Relaxed crystal structures

Hf3MoN6 (P-62m), relaxed in r2SCAN:
{"group": "P-62m", "cell": {"a": 6.407, "c": 4.169}, "sites": [["Hf", "3f", 0.3586, 0, 0], ["Mo", "1b", 0, 0, 0.5], ["N", "1a", 0, 0, 0], ["N", "2c", "1/3", "2/3", 0], ["N", "3g", 0.2884, 0, 0.5]]}

Hf3MoN6 (P21/c), relaxed in r2SCAN:
{"group": "P2_1/n", "cell": {"a": 6.189, "b": 8.238, "c": 8.291, "beta": 90.38}, "sites": [["Mo", "4e", 0.1289, 0.1816, 0.4866], ["Hf", "4e", 0.6258, 0.1837, 0.4859], ["Hf", "4e", 0.3727, 0.4991, 0.6912], ["Hf", "4e", 0.8781, 0.5059, 0.686], ["N", "4e", 0.365, 0.0642, 0.6127], ["N", "4e", 0.8872, 0.0574, 0.6127], ["N", "4e", 0.1239, 0.3093, 0.7264], ["N", "4e", 0.6276, 0.3009, 0.7523], ["N", "4e", 0.3728, 0.3695, 0.4593], ["N", "4e", 0.8794, 0.3668, 0.4581]]}

Hf3WN6 (Ia-3), no spin, relaxed in r2SCAN:
{"group": "Ia-3", "cell": {"a": 9.918}, "sites": [["W", "8b", 0.25, 0.25, 0.25], ["Hf", "24d", 0.9581, 0, 0.25], ["N", "48e", 0.3858, 0.165, 0.3793]]}

Hf3WN6 (Cmc21), no spin, relaxed in r2SCAN:
{"group": "Cmc2_1", "cell": {"a": 8.531, "b": 10.831, "c": 5.284}, "sites": [["Hf", "4a", 0, 0.0943, 0.25], ["Hf", "8b", 0.195, 0.4046, 0.3049], ["W", "4a", 0, 0.2978, 0.8303], ["N", "8b", 0.1619, -0.021, 0.0269], ["N", "8b", 0.1641, 0.2285, 1.004], ["N", "4a", 0, 0.2871, 0.4734], ["N", "4a", 0, 0.4577, 0.966]]}

Hf3MoN6 (Pna21), relaxed in r2SCAN:
{"group": "Pna2_1", "cell": {"a": 5.527, "b": 9.392, "c": 10.008}, "sites": [["Hf", "4a", 0.1954, 0.1555, 0.5807], ["Hf", "4a", 0.6765, 0.0365, 0.7864], ["Hf", "4a", 0.7844, 0.1567, 0.306], ["Mo", "4a", 0.1629, 0.1558, -0.0041], ["N", "4a", 0.9709, 0.3272, 0.4147], ["N", "4a", 0.4989, 0.5002, 0.431], ["N", "4a", 0.641, 0.9978, 0.1918], ["N", "4a", 0.1488, 0.1573, 0.1786], ["N", "4a", 0.8541, 0.1731, 0.6697], ["N", "4a", 0.4961, 0.1774, 0.9442]]}

Hf3MoN6 (R3), relaxed in r2SCAN:
{"group": "R3", "cell": {"a": 5.402, "c": 14.543}, "sites": [["Mo", "3a", 0, 0, 0.36], ["Hf", "3a", 0, 0, 0.1492], ["Hf", "3a", 0, 0, 0.6373], ["Hf", "3a", 0, 0, 0.8571], ["N", "9b", 0.2992, 0.0026, 0.2467], ["N", "9b", 0.0394, 0.704, 0.4123]]}

Hf3MoN6 (Ibca), relaxed in r2SCAN:
{"group": "Ibca", "cell": {"a": 9.96, "b": 9.898, "c": 9.907}, "sites": [["Hf", "8b", 0.25, 0.25, 0.25], ["Mo", "8c", 0.9667, 0, 0.25], ["Hf", "8d", 0.25, 0.9712, 0], ["Hf", "8e", 0, 0.25, 0.9651], ["N", "16f", 0.3997, 0.142, 0.3724], ["N", "16f", 0.3862, 0.3996, 0.1591], ["N", "16f", 0.1535, 0.3773, 0.3928]]}

Hf3MoN6 (Pnma), relaxed in r2SCAN:
{"group": "Pbnm", "cell": {"a": 5.122, "b": 11.071, "c": 9.393}, "sites": [["Hf", "8d", 0.9822, 0.6249, 0.4385], ["Hf", "4c", 0.945, 0.9146, 0.25], ["Mo", "4c", 0.4162, 0.7234, 0.25], ["N", "4c", 0.7792, 0.7212, 0.25], ["N", "4c", 0.2745, 0.5711, 0.25], ["N", "8d", 0.2402, 0.792, 0.0966], ["N", "8d", 0.7104, 0.9638, 0.0862]]}

Hf3MoN6 (R3), relaxed in r2SCAN:
{"group": "R3", "cell": {"a": 9.042, "c": 10.435}, "sites": [["Mo", "3a", 0, 0, 0.015], ["Mo", "3a", 0, 0, 0.479], ["Hf", "9b", 0.048, 0.276, 0.1991], ["Hf", "9b", 0.9579, 0.7394, 0.7939], ["N", "9b", 0.0223, 0.1996, 0.3926], ["N", "9b", 0.9726, 0.7897, 0.5948], ["N", "9b", 0.1885, 0.1618, 0.1085], ["N", "9b", 0.8093, 0.8381, 0.8731]]}

Hf3MoN6 (P1), relaxed in r2SCAN:
{"group": "P1", "cell": {"a": 6.258, "b": 6.36, "c": 6.234, "alpha": 92.83, "beta": 93.18, "gamma": 92.88}, "sites": [["Mo", "1a", 0.015, 0.015, 0.015], ["Hf", "1a", 0.4877, 0.4882, 0.4973], ["Hf", "1a", 0.2351, 0.4231, 0.9409], ["Hf", "1a", 0.9244, 0.2265, 0.4361], ["Hf", "1a", 0.4221, 0.9208, 0.2605], ["Mo", "1a", 0.7421, 0.5821, 0.058], ["Hf", "1a", 0.0513, 0.7345, 0.5739], ["Hf", "1a", 0.5713, 0.0464, 0.7553], ["N", "1a", 0.4085, 0.5837, 0.1886], ["N", "1a", 0.1721, 0.4102, 0.598], ["N", "1a", 0.5831, 0.1714, 0.4381], ["N", "1a", 0.5809, 0.412, 0.8409], ["N", "1a", 0.8112, 0.5569, 0.3755], ["N", "1a", 0.3959, 0.8046, 0.584], ["N", "1a", 0.2999, 0.0817, 0.9626], ["N", "1a", 0.9327, 0.2823, 0.0788], ["N", "1a", 0.0755, 0.9419, 0.3049], ["N", "1a", 0.6778, 0.8745, 0.0388], ["N", "1a", 0.0024, 0.6661, 0.9173], ["N", "1a", 0.9006, 0.0086, 0.6959]]}

Hf3WN6 (P1), no spin, relaxed in r2SCAN:
{"group": "P1", "cell": {"a": 6.247, "b": 6.33, "c": 6.256, "alpha": 92.49, "beta": 92.71, "gamma": 92.53}, "sites": [["W", "1a", 0.015, 0.015, 0.015], ["Hf", "1a", 0.4949, 0.4925, 0.5029], ["Hf", "1a", 0.2416, 0.4294, 0.9424], ["Hf", "1a", 0.9323, 0.2334, 0.4395], ["Hf", "1a", 0.4298, 0.929, 0.2617], ["W", "1a", 0.7441, 0.5786, 0.0643], ["Hf", "1a", 0.057, 0.7412, 0.5767], ["Hf", "1a", 0.574, 0.0496, 0.756], ["N", "1a", 0.427, 0.5869, 0.1859], ["N", "1a", 0.1792, 0.4164, 0.6011], ["N", "1a", 0.59, 0.1756, 0.438], ["N", "1a", 0.589, 0.414, 0.8382], ["N", "1a", 0.8189, 0.5642, 0.3802], ["N", "1a", 0.4014, 0.809, 0.5837], ["N", "1a", 0.3041, 0.0863, 0.9645], ["N", "1a", 0.937, 0.2925, 0.0814], ["N", "1a", 0.0824, 0.9497, 0.3084], ["N", "1a", 0.6869, 0.8813, 0.0412], ["N", "1a", 0.0121, 0.6762, 0.9237], ["N", "1a", 0.9075, 0.0187, 0.6997]]}

Hf3MoN6 (P21/m), relaxed in r2SCAN:
{"group": "P2_1/m", "cell": {"a": 8.788, "b": 3.44, "c": 8.88, "beta": 110.86}, "sites": [["Hf", "2e", 0.0151, 0.25, 0.166], ["Hf", "2e", 0.3204, 0.25, 0.9314], ["Hf", "2e", 0.8285, 0.25, 0.461], ["Mo", "2e", 0.5667, 0.25, 0.681], ["N", "2e", 0.0743, 0.25, 0.427], ["N", "2e", 0.1021, 0.25, 0.9639], ["N", "2e", 0.5443, 0.25, 0.3971], ["N", "2e", 0.5564, 0.25, 0.8859], ["N", "2e", 0.7672, 0.25, 0.2107], ["N", "2e", 0.7789, 0.25, 0.7199]]}
